Relaxed structures: P63/mmc Zr(10-11) on P63/mmc PtSb(10-11)

9 cells of Zr(10-11) on 6 of PtSb(10-11), with [5-72-3] along [1-210]; the film is strained by −0.4% and −3.2% in the plane and +1.8% along its normal. The learned potential PET-MAD placed the film on the substrate, for up to three pairs of terminations. DFT then relaxed up to 6 Å on each side of the interface, with the rest of the substrate held and the rest of the film rigid, and the same atoms of each slab alone.

The interface (Pt48Sb48Zr90), relaxed in r2SCAN+rVV10:
186
Lattice="-12.4799 0 0 0 -13.1838 0 0 0 35.84" pbc="T T F"
Sb -10.403 -11.73 6.779
Sb -6.243 -11.73 6.779
Sb -2.083 -11.73 6.779
Sb -8.323 -5.138 6.779
Sb -4.163 -5.138 6.779
Sb -0.003 -5.138 6.779
Pt -8.324 -9.967 7.236
Pt -4.164 -9.967 7.236
Pt -0.004 -9.967 7.236
Sb -10.404 -8.316 7.228
Sb -6.244 -8.316 7.228
Sb -2.084 -8.316 7.228
Pt -10.403 -3.375 7.236
Pt -6.244 -3.375 7.236
Pt -2.084 -3.375 7.236
Sb -8.324 -1.724 7.228
Sb -4.164 -1.724 7.228
Sb -0.004 -1.724 7.228
Pt -8.329 -12.448 8.509
Pt -4.169 -12.448 8.509
Pt -0.009 -12.448 8.509
Pt -10.409 -5.856 8.509
Pt -6.249 -5.856 8.509
Pt -2.089 -5.856 8.509
Sb -8.319 -10.01 9.832
Sb -4.159 -10.01 9.832
Sb 0.001 -10.01 9.832
Sb -10.399 -3.418 9.832
Sb -6.239 -3.418 9.832
Sb -2.079 -3.418 9.832
Pt -10.399 -8.206 10.001
Pt -6.239 -8.206 10.001
Pt -2.079 -8.206 10.001
Pt -8.319 -1.615 10.001
Pt -4.159 -1.615 10.001
Pt 0.001 -1.615 10.001
Sb -10.402 -12.975 10.239
Sb -6.242 -12.975 10.239
Sb -2.083 -12.975 10.239
Sb -8.322 -6.383 10.239
Sb -4.162 -6.383 10.239
Sb -0.003 -6.383 10.239
Pt -10.4 -10.53 11.546
Pt -6.24 -10.53 11.546
Pt -2.08 -10.53 11.546
Pt -8.32 -3.938 11.546
Pt -4.16 -3.938 11.546
Pt 0 -3.938 11.546
Sb -8.305 -1.363 12.681
Sb -2.135 -8.11 12.816
Sb -10.418 -8.047 12.786
Sb -0.076 -1.465 12.795
Sb -6.212 -8.118 12.89
Pt -0.055 -6.28 12.93
Sb -4.124 -1.51 12.863
Pt -10.463 -12.762 13.007
Pt -8.283 -6.292 13.008
Pt -6.245 -12.793 13.139
Pt -2.12 -12.838 13.069
Pt -4.127 -6.274 13.057
Sb -10.404 -4.493 13.189
Sb -4.169 -11.027 13.326
Sb -6.213 -4.516 13.311
Sb -2.089 -4.361 13.321
Sb -0.063 -10.982 13.379
Sb -8.286 -10.938 13.354
Pt -10.336 -1.955 14.289
Pt -6.3 -2.092 14.403
Pt -0.038 -8.547 14.491
Pt -8.416 -8.576 14.597
Pt -4.114 -8.735 14.716
Pt -2.072 -2.094 14.743
Sb -10.34 -12.324 15.623
Sb -0.276 -5.813 15.599
Sb -4.18 -6.158 15.73
Sb -2.087 -12.771 15.758
Sb -8.316 -6.052 15.784
Pt -10.573 -4.286 15.844
Sb -6.137 -13.002 15.898
Sb -8.374 -2.668 16
Pt -8.114 -10.899 16.127
Pt -6.18 -4.283 16.2
Sb -12.161 -2.275 16.328
Pt -0.088 -10.983 16.45
Sb -2.359 -9.51 16.747
Sb -3.945 -2.84 16.718
Sb -5.641 -9.54 16.826
Sb -11.2 -8.674 16.756
Pt -4.125 -11.849 17.14
Pt -8.462 -0.252 17.211
Zr -8.388 -8.568 17.419
Pt -2.368 -5.042 17.355
Pt -6.103 -6.799 17.456
Pt -0.6 -7.099 17.938
Pt -10.089 -5.885 17.909
Pt -1.641 -1.527 17.923
Pt -11.326 -0.096 17.968
Zr -6.713 -2.181 18.436
Zr -10.317 -10.863 18.634
Zr -1.318 -12.202 18.683
Zr -3.269 -7.188 18.715
Zr -12.348 -4.658 18.658
Zr -9.585 -3.152 18.69
Zr -6.843 -11.658 18.814
Zr -4.175 -0.658 18.918
Zr -5.125 -4.741 19.105
Zr -0.792 -9.4 19.272
Zr -7.938 -5.878 19.272
Zr -3.832 -10.379 19.363
Zr -2.449 -3.436 19.539
Zr -6.277 -8.494 19.574
Zr -10.629 -7.836 19.597
Zr -12.098 -1.881 19.75
Zr -9.221 -0.39 19.739
Zr -0.659 -6.797 21.128
Zr -11.614 -12.454 21.246
Zr -10.274 -5.295 21.244
Zr -8.764 -11.01 21.313
Zr -7.489 -3.706 21.264
Zr -4.651 -2.504 21.44
Zr -1.897 -0.93 21.385
Zr -3.326 -8.298 21.511
Zr -7.08 -0.599 21.604
Zr -5.919 -10.012 21.675
Zr -1.801 -11.003 21.788
Zr -11.547 -9.466 21.845
Zr -8.581 -7.928 21.771
Zr -5.964 -6.46 21.842
Zr -3.226 -5.242 21.818
Zr -4.476 -12.559 21.854
Zr -0.449 -3.781 21.864
Zr -10.151 -2.192 21.937
Zr -9.574 -13.094 23.919
Zr -6.801 -11.629 23.919
Zr -4.028 -10.164 23.919
Zr -1.254 -8.699 23.919
Zr -10.961 -7.234 23.919
Zr -8.188 -5.769 23.919
Zr -5.414 -4.304 23.919
Zr -2.641 -2.84 23.919
Zr -12.348 -1.375 23.919
Zr -2.544 -12.882 24.263
Zr -12.251 -11.417 24.263
Zr -9.477 -9.952 24.263
Zr -6.704 -8.487 24.263
Zr -3.931 -7.022 24.263
Zr -1.157 -5.557 24.263
Zr -10.864 -4.093 24.263
Zr -8.091 -2.628 24.263
Zr -5.317 -1.163 24.263
Zr -4.789 -12.069 26.409
Zr -2.015 -10.604 26.409
Zr -11.722 -9.14 26.409
Zr -8.948 -7.675 26.409
Zr -6.175 -6.21 26.409
Zr -3.402 -4.745 26.409
Zr -0.629 -3.28 26.409
Zr -10.335 -1.815 26.409
Zr -7.562 -0.35 26.409
Zr -10.212 -11.837 26.823
Zr -7.439 -10.372 26.823
Zr -4.666 -8.908 26.823
Zr -1.892 -7.443 26.823
Zr -11.599 -5.978 26.823
Zr -8.826 -4.513 26.823
Zr -6.052 -3.048 26.823
Zr -3.279 -1.583 26.823
Zr -0.506 -0.118 26.823
Zr -2.806 -12.414 28.839
Zr -0.032 -10.949 28.839
Zr -9.739 -9.484 28.839
Zr -6.966 -8.02 28.839
Zr -4.192 -6.555 28.839
Zr -1.419 -5.09 28.839
Zr -11.126 -3.625 28.839
Zr -8.352 -2.16 28.839
Zr -5.579 -0.695 28.839
Zr -8.183 -12.242 29.116
Zr -5.41 -10.777 29.116
Zr -2.637 -9.313 29.116
Zr -12.343 -7.848 29.116
Zr -9.57 -6.383 29.116
Zr -6.797 -4.918 29.116
Zr -4.023 -3.453 29.116
Zr -1.25 -1.988 29.116
Zr -10.957 -0.523 29.116

The strained slab of P63/mmc Zr(10-11) alone (Zr90), relaxed in r2SCAN+rVV10:
90
Lattice="-12.4799 0 0 0 -13.1838 0 0 0 24" pbc="T T F"
Zr -1.168 -12.317 6.95
Zr -10.872 -10.849 6.951
Zr -8.101 -9.383 6.953
Zr -5.327 -7.916 6.953
Zr -2.554 -6.455 6.95
Zr -12.263 -4.988 6.954
Zr -9.489 -3.528 6.95
Zr -6.715 -2.056 6.953
Zr -3.943 -0.592 6.953
Zr -6.572 -12.141 7.266
Zr -3.8 -10.675 7.267
Zr -1.024 -9.214 7.274
Zr -10.731 -7.747 7.266
Zr -7.958 -6.282 7.272
Zr -5.186 -4.814 7.267
Zr -2.413 -3.351 7.267
Zr -12.119 -1.89 7.271
Zr -9.345 -0.422 7.271
Zr -11.634 -12.678 9.303
Zr -8.86 -11.214 9.305
Zr -6.087 -9.75 9.304
Zr -3.313 -8.284 9.305
Zr -0.539 -6.819 9.304
Zr -10.246 -5.355 9.305
Zr -7.473 -3.889 9.303
Zr -4.699 -2.426 9.306
Zr -1.927 -0.96 9.304
Zr -4.6 -12.469 9.672
Zr -1.827 -11.005 9.671
Zr -11.531 -9.538 9.672
Zr -8.759 -8.075 9.673
Zr -5.986 -6.609 9.673
Zr -3.213 -5.145 9.671
Zr -0.439 -3.68 9.673
Zr -10.145 -2.215 9.672
Zr -7.372 -0.749 9.673
Zr -9.614 -13.131 11.838
Zr -6.841 -11.666 11.838
Zr -4.068 -10.201 11.838
Zr -1.294 -8.736 11.838
Zr -11.001 -7.271 11.838
Zr -8.228 -5.806 11.838
Zr -5.454 -4.341 11.838
Zr -2.681 -2.877 11.838
Zr -12.388 -1.412 11.838
Zr -2.584 -12.919 12.182
Zr -12.291 -11.454 12.182
Zr -9.517 -9.989 12.182
Zr -6.744 -8.524 12.182
Zr -3.971 -7.059 12.182
Zr -1.197 -5.594 12.182
Zr -10.904 -4.13 12.182
Zr -8.131 -2.665 12.182
Zr -5.357 -1.2 12.182
Zr -4.829 -12.106 14.327
Zr -2.055 -10.642 14.327
Zr -11.762 -9.177 14.327
Zr -8.989 -7.712 14.327
Zr -6.215 -6.247 14.327
Zr -3.442 -4.782 14.327
Zr -0.669 -3.317 14.327
Zr -10.375 -1.852 14.327
Zr -7.602 -0.388 14.327
Zr -10.252 -11.874 14.741
Zr -7.479 -10.409 14.741
Zr -4.706 -8.945 14.741
Zr -1.933 -7.48 14.741
Zr -11.639 -6.015 14.741
Zr -8.866 -4.55 14.741
Zr -6.093 -3.085 14.741
Zr -3.319 -1.62 14.741
Zr -0.546 -0.155 14.741
Zr -2.846 -12.451 16.757
Zr -0.072 -10.986 16.757
Zr -9.779 -9.521 16.757
Zr -7.006 -8.057 16.757
Zr -4.232 -6.592 16.757
Zr -1.459 -5.127 16.757
Zr -11.166 -3.662 16.757
Zr -8.392 -2.197 16.757
Zr -5.619 -0.732 16.757
Zr -8.223 -12.279 17.035
Zr -5.45 -10.815 17.035
Zr -2.677 -9.35 17.035
Zr -12.383 -7.885 17.035
Zr -9.61 -6.42 17.035
Zr -6.837 -4.955 17.035
Zr -4.063 -3.49 17.035
Zr -1.29 -2.025 17.035
Zr -10.997 -0.56 17.035

The interface (Pt48Sb48Zr90), relaxed in r2SCAN+rVV10:
186
Lattice="-12.4799 0 0 0 -13.1838 0 0 0 35.84" pbc="T T F"
Pt -8.319 -7.635 6.751
Pt -4.159 -7.635 6.751
Pt 0.001 -7.635 6.751
Pt -10.399 -1.043 6.751
Pt -6.239 -1.043 6.751
Pt -2.079 -1.043 6.751
Sb -10.39 -11.777 7.35
Sb -6.23 -11.777 7.35
Sb -2.07 -11.777 7.35
Sb -12.47 -5.185 7.35
Sb -8.31 -5.185 7.35
Sb -4.15 -5.185 7.35
Pt -12.469 -10.154 7.805
Pt -8.309 -10.154 7.805
Pt -4.149 -10.154 7.805
Pt -10.389 -3.562 7.805
Pt -6.229 -3.562 7.805
Pt -2.069 -3.562 7.805
Sb -10.395 -8.398 8.041
Sb -6.235 -8.398 8.041
Sb -2.075 -8.398 8.041
Sb -12.475 -1.806 8.041
Sb -8.315 -1.806 8.041
Sb -4.155 -1.806 8.041
Pt -8.331 -12.457 9.264
Pt -4.171 -12.457 9.264
Pt -0.011 -12.457 9.264
Pt -10.411 -5.865 9.264
Pt -6.251 -5.865 9.264
Pt -2.091 -5.865 9.264
Sb -12.478 -10.03 10.541
Sb -8.318 -10.03 10.541
Sb -4.158 -10.03 10.541
Sb -10.398 -3.438 10.541
Sb -6.238 -3.438 10.541
Sb -2.078 -3.438 10.541
Pt -10.399 -8.206 10.758
Pt -6.239 -8.206 10.758
Pt -2.079 -8.206 10.758
Pt -12.479 -1.614 10.758
Pt -8.319 -1.614 10.758
Pt -4.159 -1.614 10.758
Sb -10.403 -12.989 11.001
Sb -6.243 -12.989 11.001
Sb -2.083 -12.989 11.001
Sb -8.323 -6.397 11.001
Sb -4.163 -6.397 11.001
Sb -0.003 -6.397 11.001
Pt -10.409 -10.49 12.292
Pt -6.203 -10.55 12.272
Pt -2.137 -10.53 12.291
Pt -12.44 -3.962 12.278
Pt -8.347 -3.952 12.282
Pt -4.164 -3.941 12.282
Sb -8.328 -1.436 13.446
Sb -10.43 -7.99 13.488
Sb -6.216 -8.033 13.469
Sb -2.107 -8.021 13.485
Sb -12.474 -1.443 13.463
Sb -4.175 -1.409 13.466
Pt -10.416 -12.789 13.766
Pt -2.046 -12.801 13.816
Pt -8.269 -6.206 13.819
Pt -6.339 -12.783 13.861
Pt -4.133 -6.183 13.883
Pt -0.08 -6.182 13.889
Sb -8.332 -10.971 14.037
Sb -0.027 -10.979 14.029
Sb -4.187 -11.143 14.113
Sb -10.402 -4.548 14.102
Sb -6.231 -4.419 14.051
Sb -2.083 -4.372 14.061
Pt -10.381 -2.093 15.044
Pt -4.181 -8.707 15.091
Pt -8.305 -8.577 15.165
Pt -0.05 -8.582 15.218
Pt -6.254 -2.008 15.151
Pt -2.051 -1.983 15.201
Sb -10.455 -12.376 16.389
Sb -8.217 -6.192 16.64
Sb -4.142 -5.765 16.552
Sb -2.038 -12.773 16.653
Sb -6.413 -12.749 16.692
Sb -0.15 -6.11 16.699
Sb -2.277 -9.139 16.93
Sb -10.435 -8.793 16.934
Sb -12.282 -2.472 16.916
Sb -8.437 -2.485 16.916
Sb -4.185 -2.09 16.917
Pt -0.052 -10.819 16.997
Sb -6.12 -9.074 16.977
Pt -10.389 -4.496 17.048
Pt -4.23 -11.136 17.142
Pt -8.418 -10.705 17.068
Pt -6.228 -4.134 17.066
Pt -2.039 -4.145 17.087
Zr -8.906 -12.962 18.73
Zr -11.869 -0.156 18.793
Zr -0.366 -8.288 18.894
Zr -5.683 -6.709 18.859
Zr -10.411 -6.497 18.978
Zr -4.198 -13.104 19.128
Zr -8.215 -8.577 19.109
Zr -2.587 -6.244 19.083
Zr -1.812 -1.909 19.055
Zr -1.622 -11.356 19.247
Zr -7.928 -4.761 19.197
Zr -4.318 -3.785 19.181
Zr -6.693 -1.741 19.188
Zr -6.592 -11.125 19.274
Zr -10.738 -10.517 19.322
Zr -4.019 -9.268 19.331
Zr -0.077 -4.44 19.297
Zr -10.049 -2.679 19.39
Zr -10.393 -8.162 21.489
Zr -7.667 -6.662 21.526
Zr -2.18 -3.791 21.529
Zr -6.213 -12.703 21.563
Zr -3.603 -11.052 21.593
Zr -0.73 -9.578 21.567
Zr -4.894 -5.264 21.572
Zr -12.024 -2.255 21.557
Zr -9.052 -0.769 21.568
Zr -0.559 -6.461 21.716
Zr -10.303 -4.904 21.735
Zr -11.698 -12.302 21.756
Zr -8.807 -10.792 21.754
Zr -6.168 -9.288 21.778
Zr -4.722 -2.07 21.753
Zr -2.078 -0.484 21.75
Zr -3.364 -7.875 21.872
Zr -7.498 -3.488 21.881
Zr -4.24 -12.964 23.985
Zr -1.467 -11.499 23.985
Zr -11.174 -10.034 23.985
Zr -8.4 -8.569 23.985
Zr -5.627 -7.104 23.985
Zr -2.853 -5.639 23.985
Zr -0.08 -4.175 23.985
Zr -9.787 -2.71 23.985
Zr -7.013 -1.245 23.985
Zr -9.69 -12.752 24.329
Zr -6.917 -11.287 24.329
Zr -4.143 -9.822 24.329
Zr -1.37 -8.357 24.329
Zr -11.076 -6.892 24.329
Zr -8.303 -5.428 24.329
Zr -5.53 -3.963 24.329
Zr -2.756 -2.498 24.329
Zr -12.463 -1.033 24.329
Zr -11.934 -11.94 26.474
Zr -9.161 -10.475 26.474
Zr -6.388 -9.01 26.474
Zr -3.615 -7.545 26.474
Zr -0.841 -6.08 26.474
Zr -10.548 -4.615 26.474
Zr -7.774 -3.15 26.474
Zr -5.001 -1.686 26.474
Zr -2.228 -0.221 26.474
Zr -7.652 -13.172 26.889
Zr -4.878 -11.707 26.889
Zr -2.105 -10.243 26.889
Zr -11.812 -8.778 26.889
Zr -9.038 -7.313 26.889
Zr -6.265 -5.848 26.889
Zr -3.492 -4.383 26.889
Zr -0.718 -2.918 26.889
Zr -10.425 -1.453 26.889
Zr -9.951 -12.284 28.904
Zr -7.178 -10.819 28.904
Zr -4.405 -9.355 28.904
Zr -1.632 -7.89 28.904
Zr -11.338 -6.425 28.904
Zr -8.565 -4.96 28.904
Zr -5.792 -3.495 28.904
Zr -3.018 -2.03 28.904
Zr -0.245 -0.566 28.904
Zr -2.849 -12.113 29.182
Zr -0.076 -10.648 29.182
Zr -9.782 -9.183 29.182
Zr -7.009 -7.718 29.182
Zr -4.236 -6.253 29.182
Zr -1.462 -4.788 29.182
Zr -11.169 -3.323 29.182
Zr -8.396 -1.859 29.182
Zr -5.622 -0.394 29.182
